Relaxed structures from a DFT study of these cases, among others:
- the (110) surface of NbAl3 (I4/mmm)
- the (103) surface of NbAl3 (I4/mmm)
- the (112) surface of NbAl3 (I4/mmm)
- the (211) surface of NbAl3 (I4/mmm)
- the (001) surface of NbAl3 (I4/mmm)
- the (101) surface of NbAl3 (I4/mmm)
- the (213) surface of NbAl3 (I4/mmm)
- the (100) surface of NbAl3 (I4/mmm)

They can include metastable forms and reference structures, such as a clean host or a free molecule. Learned potentials proposed many of the starting structures, and made any amorphous part.

A slab (10 Al and 4 Nb atoms), relaxed in rev-vdW-DF2 with the first 2 atoms held:
14
Lattice="3.8416 0 0 0 3.8416 0 0 0 26" pbc="T T F"
Al 1.921 0 12.467
Al 0 1.921 12.467
Al 3.838 0.003 5.703
Nb 1.917 1.923 6.039
Al 1.918 0.002 8.091
Al 3.839 1.923 8.091
Nb 3.84 0.001 10.311
Al 1.919 1.922 10.254
Nb 1.921 1.921 14.623
Al 0 0 14.68
Al 0.001 1.92 16.844
Al 1.921 3.841 16.844
Nb 0.001 3.841 18.896
Al 1.922 1.92 19.233

A slab (11 Al and 3 Nb atoms), relaxed in rev-vdW-DF2 with the first 2 atoms held:
14
Lattice="3.8416 0 0 0 3.8416 0 0 0 26" pbc="T T F"
Nb 0 0 12.467
Al 1.921 1.921 12.467
Al 1.922 0.001 6.002
Al 0.001 1.921 6.002
Al 0.001 0.001 8.136
Nb 1.922 1.921 8.144
Al 1.921 0 10.313
Al 0 1.921 10.313
Al 1.92 0 14.62
Al 3.841 1.921 14.62
Al 3.841 0 16.798
Nb 1.92 1.921 16.79
Al 1.92 0 18.932
Al 3.841 1.921 18.932

A slab (13 Al and 4 Nb atoms), relaxed in rev-vdW-DF2 with the first 3 atoms held:
17
Lattice="3.8416 0 0 -1.9208 4.7198 0 0 0 28" pbc="T T F"
Al 0 0.495 12.141
Al 1.921 2.464 13.018
Al 0 4.433 13.895
Al 0 1.151 6.089
Al 1.921 2.931 6.866
Nb 1.921 0.093 7.752
Al 0 2.07 8.644
Al 1.921 4.066 9.521
Al 1.921 1.284 10.381
Nb 0 3.249 11.266
Nb 0 1.678 14.77
Al 1.921 3.643 15.655
Al 1.921 0.861 16.515
Al 0 2.856 17.392
Nb 0 0.114 18.285
Al 1.921 1.996 19.17
Al 0 3.775 19.947

A slab (11 Al and 4 Nb atoms), relaxed in rev-vdW-DF2 with the first 3 atoms held:
15
Lattice="3.8416 0 0 -1.9208 4.7198 0 0 0 26" pbc="T T F"
Al 0 0.495 11.264
Al 1.921 2.464 12.141
Al 0 4.433 13.018
Al 1.921 2.887 6.078
Nb 1.921 0.016 6.922
Al 0 1.985 7.683
Al 1.921 3.996 8.621
Al 1.921 1.26 9.492
Nb 0 3.24 10.395
Nb 0 1.688 13.887
Al 1.921 3.667 14.79
Al 1.921 0.932 15.661
Al 0 2.943 16.599
Nb 0 0.192 17.36
Al 1.921 2.041 18.204

A slab (12 Al and 5 Nb atoms), relaxed in rev-vdW-DF2 with the first 3 atoms held:
17
Lattice="3.8416 0 0 -1.9208 4.7198 0 0 0 28" pbc="T T F"
Al 1.921 1.276 12.141
Nb 0 3.245 13.018
Al 0 0.495 13.895
Nb 1.92 1.64 6.162
Al -0.001 3.605 6.779
Al -0.001 0.755 7.695
Al 1.92 2.815 8.607
Nb 1.92 0.079 9.528
Al -0.001 2.049 10.375
Al 1.92 4.006 11.256
Al 1.92 2.486 14.781
Al -0.001 4.444 15.662
Nb -0.001 1.694 16.51
Al 1.919 3.678 17.431
Al 1.919 1.016 18.342
Al -0.002 2.886 19.257
Nb -0.002 0.132 19.877

A slab (12 Al and 3 Nb atoms), relaxed in rev-vdW-DF2 with the first 3 atoms held:
15
Lattice="3.8416 0 0 -1.9208 4.7198 0 0 0 26" pbc="T T F"
Al 1.921 1.276 11.264
Nb 0 3.245 12.141
Al 0 0.495 13.018
Al 0 3.569 6.056
Al 0 0.893 6.671
Al 1.921 2.815 7.776
Nb 1.921 0.083 8.635
Al 0 2.038 9.484
Al 1.921 4.013 10.37
Al 1.921 2.477 13.912
Al 0 4.452 14.798
Nb 0 1.687 15.647
Al 1.921 3.675 16.506
Al 1.922 0.877 17.611
Al 0 2.922 18.226

A slab (16 Al and 6 Nb atoms), relaxed in rev-vdW-DF2 with the first 6 atoms held:
22
Lattice="5.0957 0 0 -2.8961 4.5965 0 0 0 27" pbc="T T F"
Al 0 0 11.433
Nb -1.448 2.298 11.433
Al 2.548 0 12.791
Al 1.1 2.298 12.791
Nb 0 0 14.149
Al -1.448 2.298 14.149
Al 0 0 5.916
Nb -1.447 2.299 6.123
Al 2.548 0 7.252
Al 1.1 2.299 7.252
Al 3.646 2.298 8.732
Nb 0 0.001 8.768
Al 2.548 0 10.039
Al 1.099 2.299 10.039
Al 1.1 2.298 15.542
Al -0.348 4.596 15.542
Nb 3.647 2.297 16.814
Al -2.896 4.596 16.85
Al 1.099 2.297 18.33
Al -0.349 4.594 18.33
Nb 2.198 4.594 19.459
Al 3.645 2.295 19.665

A slab (17 Al and 5 Nb atoms), relaxed in rev-vdW-DF2 with the first 6 atoms held:
22
Lattice="5.0957 0 0 -2.8961 4.5965 0 0 0 27" pbc="T T F"
Al 2.548 0 11.433
Al 1.1 2.298 11.433
Al 0 0 12.791
Nb -1.448 2.298 12.791
Al 2.548 0 14.149
Al 1.1 2.298 14.149
Al 2.551 0 6.105
Al 1.103 2.299 6.105
Al 0.002 0 7.139
Nb -1.445 2.299 7.353
Al 2.549 0.001 8.739
Al 1.102 2.299 8.74
Nb 0.001 0 10.067
Al -1.445 2.299 10.068
Al -1.446 2.298 15.515
Nb -2.895 4.595 15.516
Al 1.102 2.296 16.842
Al -0.348 4.594 16.843
Nb 3.649 2.294 18.229
Al 2.201 4.592 18.444
Al 1.101 2.294 19.477
Al -0.347 4.592 19.478

A slab (19 Al and 6 Nb atoms), relaxed in rev-vdW-DF2 with the first 5 atoms held:
25
Lattice="3.8416 0 0 -1.9208 7.1967 0 0 0 27" pbc="T T F"
Nb 1.921 1.161 11.753
Al 1.921 3.991 12.329
Al 1.921 6.82 12.904
Al 0 2.453 13.479
Nb 0 5.282 14.055
Al 1.922 1.941 6.137
Al 1.922 4.653 6.425
Nb 0.001 0.13 7.177
Al 0.001 2.944 7.769
Al 0.001 5.722 8.135
Al 1.921 1.36 8.897
Nb 1.921 4.228 9.444
Al 1.921 7.046 9.992
Al 0 2.691 10.601
Al 0 5.537 11.156
Al 1.921 0.907 14.653
Al 1.921 3.753 15.207
Al 1.921 6.595 15.816
Nb 0 2.217 16.364
Al 0 5.085 16.911
Al 1.921 0.722 17.673
Al 1.921 3.501 18.039
Nb 1.921 6.315 18.631
Al 0 1.792 19.383
Al -0.001 4.504 19.671

A slab (17 Al and 6 Nb atoms), relaxed in rev-vdW-DF2 with the first 5 atoms held:
23
Lattice="3.8416 0 0 -1.9208 7.1967 0 0 0 26" pbc="T T F"
Nb 1.921 1.161 11.178
Al 1.921 3.991 11.753
Al 1.921 6.82 12.329
Al 0 2.453 12.904
Nb 0 5.282 13.479
Al 1.92 4.644 5.991
Nb 0 0.068 6.667
Al 0 2.898 7.054
Al 0 5.732 7.646
Al 1.921 1.388 8.225
Nb 1.921 4.219 8.881
Al 1.921 7.057 9.431
Al 0 2.655 9.967
Al 0 5.521 10.591
Al 1.921 0.923 14.067
Al 1.921 3.789 14.691
Al 1.921 6.584 15.227
Nb 0 2.225 15.777
Al 0 5.056 16.432
Al 1.921 0.711 17.012
Al 1.92 3.546 17.603
Nb 1.92 6.375 17.991
Al 0.001 1.8 18.667

A slab (18 Al and 7 Nb atoms), relaxed in rev-vdW-DF2 with the first 5 atoms held:
25
Lattice="3.8416 0 0 -1.9208 7.1967 0 0 0 27" pbc="T T F"
Al 0 2.7 11.753
Al 0 5.529 12.329
Nb 1.921 1.161 12.904
Al 1.921 3.991 13.479
Al 1.921 6.82 14.055
Nb 0 3.181 6.127
Al 0 5.921 6.601
Al 1.921 1.515 6.902
Al 1.921 4.433 7.69
Nb 0 0.114 8.267
Al 0 2.941 8.85
Al 0 5.768 9.438
Al 1.921 1.407 9.986
Nb 1.921 4.229 10.617
Al 1.921 7.072 11.165
Al 0 2.448 14.643
Nb 0 5.291 15.191
Al 1.921 0.916 15.822
Al 1.921 3.752 16.37
Al 1.921 6.579 16.958
Nb 0 2.209 17.542
Al 0 5.086 18.118
Al 1.921 0.808 18.906
Al 1.921 3.599 19.207
Nb 1.921 6.338 19.683

A slab (18 Al and 5 Nb atoms), relaxed in rev-vdW-DF2 with the first 5 atoms held:
23
Lattice="3.8416 0 0 -1.9208 7.1967 0 0 0 26" pbc="T T F"
Al 0 2.7 11.178
Al 0 5.529 11.753
Nb 1.921 1.161 12.329
Al 1.921 3.991 12.904
Al 1.921 6.82 13.479
Al 0 6.266 6.157
Al 1.921 1.838 6.62
Al 1.921 4.516 7.022
Nb 0 0.123 7.762
Al 0 2.944 8.296
Al 0 5.756 8.861
Al 1.921 1.403 9.462
Nb 1.921 4.231 10.007
Al 1.921 7.068 10.6
Al 0 2.452 14.058
Nb 0 5.288 14.65
Al 1.921 0.92 15.196
Al 1.921 3.763 15.797
Al 1.921 6.576 16.361
Nb 0 2.2 16.896
Al 0 5.003 17.636
Al 1.921 0.485 18.038
Al 1.921 3.253 18.5

A slab (21 Al and 7 Nb atoms), relaxed in rev-vdW-DF2 with the first 4 atoms held:
28
Lattice="5.0957 0 0 0 5.4328 0 0 0 27" pbc="T T F"
Al 1.338 0 12.895
Al 3.886 1.358 12.895
Nb 1.338 2.716 12.895
Al 3.886 4.075 12.895
Al 2.079 2.713 5.769
Al 4.628 1.308 5.978
Al 4.628 4.118 5.978
Nb 2.139 5.429 6.087
Al 1.025 1.359 8.265
Nb 3.56 2.713 8.278
Al 1.025 4.068 8.265
Al 3.588 5.43 8.307
Al 2.447 1.356 10.588
Al 5.003 2.715 10.574
Al 2.447 4.074 10.588
Nb 4.996 5.432 10.613
Nb 2.776 0.001 15.177
Al 0.23 1.358 15.201
Al 2.771 2.717 15.215
Al 0.23 4.077 15.202
Al 4.184 0.002 17.483
Al 1.651 1.364 17.524
Nb 4.212 2.718 17.512
Al 1.651 4.073 17.524
Nb 0.537 0.002 19.702
Al 3.144 1.313 19.812
Al 3.144 4.123 19.812
Al 0.597 2.718 20.02

A slab (24 Al and 8 Nb atoms), relaxed in rev-vdW-DF2 with the first 8 atoms held:
32
Lattice="3.8416 0 0 0 8.6226 0 0 0 27" pbc="T T F"
Nb 0 0 11.762
Al 1.921 2.156 11.762
Al 0 4.311 11.762
Al 1.921 6.467 11.762
Al 1.921 0 13.683
Al 0 2.156 13.683
Nb 1.921 4.311 13.683
Al 0 6.467 13.683
Al 0 2.242 5.966
Al 0 6.384 5.966
Al 1.921 8.619 6.003
Nb 1.921 4.314 6.103
Nb 0 0.001 7.939
Al 1.921 2.146 7.877
Al 0 4.312 7.938
Al 1.921 6.479 7.878
Al 1.921 0.001 9.831
Al 0 2.162 9.83
Al 0 6.462 9.83
Nb 1.921 4.312 9.864
Nb 0 0.002 15.582
Al 1.921 2.152 15.615
Al 0 4.312 15.614
Al 1.921 6.474 15.616
Al 1.921 0.003 17.508
Nb 1.921 4.315 17.507
Al 0 2.17 17.569
Al 0 6.46 17.567
Nb 0 0.004 19.343
Al 0 4.321 19.442
Al 1.921 2.075 19.478
Al 1.921 6.556 19.48

A slab (25 Al and 8 Nb atoms), relaxed in rev-vdW-DF2 with the first 7 atoms held:
33
Lattice="5.0957 0 0 -4.3442 7.4106 0 0 0 27" pbc="T T F"
Al 4.051 0.383 11.476
Nb -1.393 5.158 11.897
Al 2.603 2.522 12.318
Al -2.841 7.296 12.74
Al 1.155 4.66 13.161
Nb 0.055 2.024 13.582
Al -0.293 6.798 14.003
Al 0.072 5.137 5.982
Al -1.096 2.258 6.502
Nb -1.372 7.158 6.946
Al -2.5 4.609 7.244
Al 1.474 1.906 7.559
Al -3.94 6.746 7.992
Nb 0.022 3.979 8.521
Al 4.051 1.348 8.994
Al -1.404 6.146 9.384
Al 2.585 3.495 9.755
Nb 1.504 0.881 10.233
Al 1.161 5.662 10.594
Al 0.054 3.019 11.044
Al -1.393 4.162 14.435
Al 2.596 1.519 14.884
Nb -2.843 6.3 15.246
Al 1.171 3.686 15.724
Al 0.066 1.035 16.095
Al -0.294 5.833 16.485
Nb -1.361 3.201 16.958
Al 2.6 0.434 17.487
Al -2.812 5.275 17.92
Al 1.161 2.57 18.235
Nb 0.032 0.021 18.533
Al -0.242 4.921 18.976
Al 3.687 2.045 19.496

A slab (23 Al and 8 Nb atoms), relaxed in rev-vdW-DF2 with the first 7 atoms held:
31
Lattice="5.0957 0 0 -4.3442 7.4106 0 0 0 26" pbc="T T F"
Al 4.051 0.383 11.055
Nb -1.393 5.158 11.476
Al 2.603 2.522 11.897
Al -2.841 7.296 12.318
Al 1.155 4.66 12.74
Nb 0.055 2.024 13.161
Al -0.293 6.798 13.582
Al -1.111 2.256 6.11
Nb -1.384 7.198 6.573
Al -2.5 4.586 6.894
Al 1.443 1.916 7.102
Al 1.137 6.715 7.566
Nb 0.012 4.002 8.087
Al 4.039 1.354 8.576
Al -1.402 6.153 8.961
Al 2.586 3.495 9.349
Nb 1.497 0.888 9.809
Al 1.162 5.664 10.17
Al 0.049 3.021 10.621
Al -1.387 4.16 14.016
Al 2.595 1.517 14.467
Nb -2.835 6.293 14.827
Al 1.171 3.686 15.288
Al 0.062 1.028 15.676
Al -0.282 5.827 16.06
Nb -1.35 3.179 16.55
Al 2.62 0.466 17.071
Al -2.784 5.263 17.534
Al 1.161 2.595 17.743
Nb -4.298 7.394 18.064
Al -0.229 4.926 18.527

A slab (24 Al and 9 Nb atoms), relaxed in rev-vdW-DF2 with the first 7 atoms held:
33
Lattice="5.0957 0 0 -4.3442 7.4106 0 0 0 27" pbc="T T F"
Al 1.155 5.655 11.476
Al 0.055 3.019 11.897
Al 4.051 0.383 12.318
Nb -1.393 5.158 12.74
Al 2.603 2.522 13.161
Al -2.841 7.296 13.582
Al 1.155 4.66 14.003
Nb 1.477 2.771 6.164
Al 0.381 0.236 6.481
Al 0.008 5.018 6.699
Al -1.062 2.386 7.181
Nb -1.433 7.146 7.729
Al -2.516 4.539 7.969
Al 1.505 1.873 8.58
Al 1.137 6.612 8.947
Nb 0.049 4.015 9.392
Al 4.054 1.378 9.764
Al -1.409 6.135 10.201
Al 2.603 3.529 10.599
Nb 1.504 0.873 11.071
Nb 0.054 2.031 14.408
Al -0.293 6.787 14.881
Al -1.376 4.181 15.278
Al 2.601 1.527 15.714
Nb -2.835 6.3 16.087
Al 1.173 3.703 16.533
Al 0.058 1.034 16.9
Al -0.269 5.776 17.51
Nb -1.354 3.169 17.75
Al 2.621 0.518 18.298
Al -2.794 5.298 18.78
Al 1.179 2.669 18.999
Nb 0.082 0.135 19.315

A slab (24 Al and 7 Nb atoms), relaxed in rev-vdW-DF2 with the first 7 atoms held:
31
Lattice="5.0957 0 0 -4.3442 7.4106 0 0 0 26" pbc="T T F"
Al 1.155 5.655 11.055
Al 0.055 3.019 11.476
Al 4.051 0.383 11.897
Nb -1.393 5.158 12.318
Al 2.603 2.522 12.74
Al -2.841 7.296 13.161
Al 1.155 4.66 13.582
Al 0.433 0.142 6.11
Al 0.102 5.127 6.432
Al -1.059 2.293 6.91
Nb -1.413 7.175 7.331
Al -2.495 4.587 7.603
Al 1.526 1.97 7.935
Al 1.147 6.663 8.585
Nb 0.04 4.008 8.929
Al 4.051 1.381 9.4
Al -1.411 6.15 9.799
Al 2.585 3.515 10.17
Nb 1.504 0.886 10.639
Nb 0.054 2.019 13.998
Al -0.275 6.8 14.467
Al -1.376 4.165 14.838
Al 2.603 1.524 15.237
Nb -2.826 6.307 15.708
Al 1.162 3.653 16.051
Al 0.031 0.935 16.702
Al -0.291 5.729 17.034
Nb -1.373 3.14 17.306
Al 2.617 0.612 17.726
Al -2.888 5.188 18.205
Al 1.125 2.762 18.527

A slab (28 Al and 9 Nb atoms), relaxed in rev-vdW-DF2 with the first 7 atoms held:
37
Lattice="5.0957 0 0 -3.6476 8.4671 0 0 0 27" pbc="T T F"
Al 0.238 3.445 11.53
Al 2.786 2.138 11.899
Al 0.238 0.831 12.267
Nb -0.861 7.991 12.636
Al 1.686 6.683 13.005
Al -0.861 5.376 13.373
Al 1.686 4.069 13.742
Al -0.239 6.108 6.116
Al 2.434 4.852 6.406
Nb -0.057 3.549 6.844
Al 2.448 2.272 7.024
Al -0.104 0.867 7.236
Al -1.261 8.008 7.831
Nb 1.347 6.747 8.25
Al -1.19 5.422 8.623
Al 1.376 4.127 8.981
Al -1.179 2.804 9.286
Nb 1.368 1.498 9.652
Al 3.903 0.208 10.01
Al -2.309 7.375 10.43
Al 0.242 6.078 10.805
Nb 2.789 4.759 11.188
Nb -0.864 2.756 14.084
Al 1.683 1.436 14.467
Al 4.234 0.139 14.842
Al -1.978 7.306 15.262
Nb 0.557 6.016 15.62
Al -1.992 4.71 15.985
Al 0.549 3.387 16.291
Al 3.115 2.092 16.648
Nb 0.578 0.767 17.022
Al -0.462 7.973 17.44
Al 2.029 6.647 18.036
Al -0.522 5.242 18.248
Nb 1.982 3.965 18.428
Al -0.509 2.662 18.866
Al 2.164 1.406 19.156

A slab (26 Al and 9 Nb atoms), relaxed in rev-vdW-DF2 with the first 7 atoms held:
35
Lattice="5.0957 0 0 -3.6476 8.4671 0 0 0 26" pbc="T T F"
Al 0.238 3.445 11.161
Al 2.786 2.138 11.53
Al 0.238 0.831 11.899
Nb -0.861 7.991 12.267
Al 1.686 6.683 12.636
Al -0.861 5.376 13.005
Al 1.686 4.069 13.373
Al 2.41 4.863 6.094
Nb -0.056 3.535 6.459
Al 2.426 2.263 6.718
Al -0.14 0.838 6.896
Al -1.215 7.989 7.443
Nb 1.382 6.727 7.886
Al -1.156 5.433 8.174
Al 1.375 4.131 8.602
Al -1.179 2.814 8.922
Nb 1.356 1.507 9.3
Al 3.906 0.213 9.653
Al -2.275 7.373 10.039
Al 0.248 6.071 10.423
Nb 2.793 4.76 10.81
Nb -0.869 2.754 13.725
Al 1.676 1.443 14.111
Al 4.198 0.141 14.496
Al -1.982 7.301 14.882
Nb 0.568 6.007 15.234
Al -1.991 4.7 15.613
Al 0.554 3.383 15.931
Al 3.082 2.081 16.361
Nb 0.543 0.787 16.648
Al -0.509 7.991 17.091
Al 2.063 6.676 17.639
Al -0.502 5.251 17.816
Nb 1.981 3.98 18.075
Al -0.484 2.652 18.44

A slab (27 Al and 10 Nb atoms), relaxed in rev-vdW-DF2 with the first 7 atoms held:
37
Lattice="5.0957 0 0 -3.6476 8.4671 0 0 0 27" pbc="T T F"
Al 0.238 6.06 11.53
Nb 2.786 4.752 11.899
Al 0.238 3.445 12.267
Al 2.786 2.138 12.636
Al 0.238 0.831 13.005
Nb -0.861 7.991 13.373
Al 1.686 6.683 13.742
Nb 3.555 0.213 6.139
Al -2.663 7.588 6.309
Al -0.131 6.061 6.565
Al 2.435 4.763 7.111
Nb -0.073 3.506 7.535
Al 2.44 2.161 7.785
Al -0.041 0.898 8.174
Al -1.181 8.026 8.557
Nb 1.362 6.736 8.932
Al -1.184 5.43 9.291
Al 1.361 4.126 9.681
Al -1.202 2.825 10.032
Nb 1.348 1.515 10.436
Al 3.896 0.211 10.778
Al -2.294 7.359 11.139
Al -0.875 5.383 14.132
Al 1.677 4.065 14.494
Nb -0.871 2.76 14.836
Al 1.679 1.451 15.24
Al 4.211 0.149 15.591
Al -1.987 7.313 15.981
Nb 0.563 6.007 16.34
Al -1.99 4.717 16.715
Al 0.519 3.378 17.097
Al 3.133 2.115 17.487
Nb 0.55 0.77 17.737
Al -0.51 7.98 18.161
Al 2.056 6.682 18.707
Al -0.508 5.154 18.962
Nb 2.017 4.062 19.133

A slab (27 Al and 8 Nb atoms), relaxed in rev-vdW-DF2 with the first 7 atoms held:
35
Lattice="5.0957 0 0 -3.6476 8.4671 0 0 0 26" pbc="T T F"
Al 0.238 6.06 11.161
Nb 2.786 4.752 11.53
Al 0.238 3.445 11.899
Al 2.786 2.138 12.267
Al 0.238 0.831 12.636
Nb -0.861 7.991 13.005
Al 1.686 6.683 13.373
Al -2.556 7.484 6.099
Al -0.252 6.148 6.341
Al 2.411 4.737 6.742
Nb -0.085 3.535 7.2
Al 2.408 2.158 7.357
Al -0.146 0.88 7.618
Al -1.162 8.041 8.283
Nb 1.36 6.744 8.565
Al -1.193 5.412 8.94
Al 1.37 4.118 9.323
Al -1.202 2.804 9.646
Nb 1.342 1.5 10.037
Al 3.918 0.218 10.423
Al -2.294 7.364 10.779
Al -0.877 5.379 13.756
Al 1.654 4.058 14.112
Nb -0.866 2.776 14.498
Al 1.679 1.472 14.889
Al 4.202 0.158 15.212
Al -1.978 7.33 15.595
Nb 0.565 5.999 15.969
Al -2.009 4.702 16.251
Al 0.623 3.396 16.916
Al 3.164 2.117 17.178
Nb 0.562 0.74 17.336
Al -0.486 8.005 17.793
Al 2.177 6.593 18.193
Al -0.614 5.258 18.435

A slab (30 Al and 10 Nb atoms), relaxed in rev-vdW-DF2 with the first 8 atoms held:
40
Lattice="3.8416 0 0 0 11.549 0 0 0 26" pbc="T T F"
Al 1.921 2.701 11.736
Al 1.921 5.588 11.736
Nb 1.921 8.476 11.736
Al 1.921 11.363 11.736
Nb 0 1.423 13.17
Al 0 4.311 13.17
Al 0 7.198 13.17
Al 0 10.085 13.17
Al 1.921 10.809 5.817
Al 1.921 4.924 6.013
Al 1.921 8.046 6.048
Nb 1.921 2.01 6.086
Al 0 0.652 7.273
Al 0 3.609 7.338
Nb 0 6.523 7.464
Al 0 9.403 7.465
Al 1.921 2.359 8.824
Al 1.921 5.226 8.844
Al 1.921 8.113 8.884
Nb 1.921 11.013 8.857
Al 0 1.095 10.272
Nb 0 3.969 10.311
Al 0 6.85 10.293
Al 0 9.744 10.3
Al 1.921 0.155 14.606
Al 1.921 3.049 14.614
Nb 1.921 5.93 14.596
Al 1.921 8.804 14.635
Al 0 1.786 16.023
Nb 0 10.435 16.049
Al 0 4.673 16.063
Al 0 7.54 16.082
Al 1.921 0.496 17.441
Nb 1.921 3.376 17.443
Al 1.921 6.29 17.568
Al 1.921 9.247 17.634
Nb 0 7.889 18.821
Al 0 1.853 18.859
Al 0 4.976 18.895
Al 0 10.639 19.089
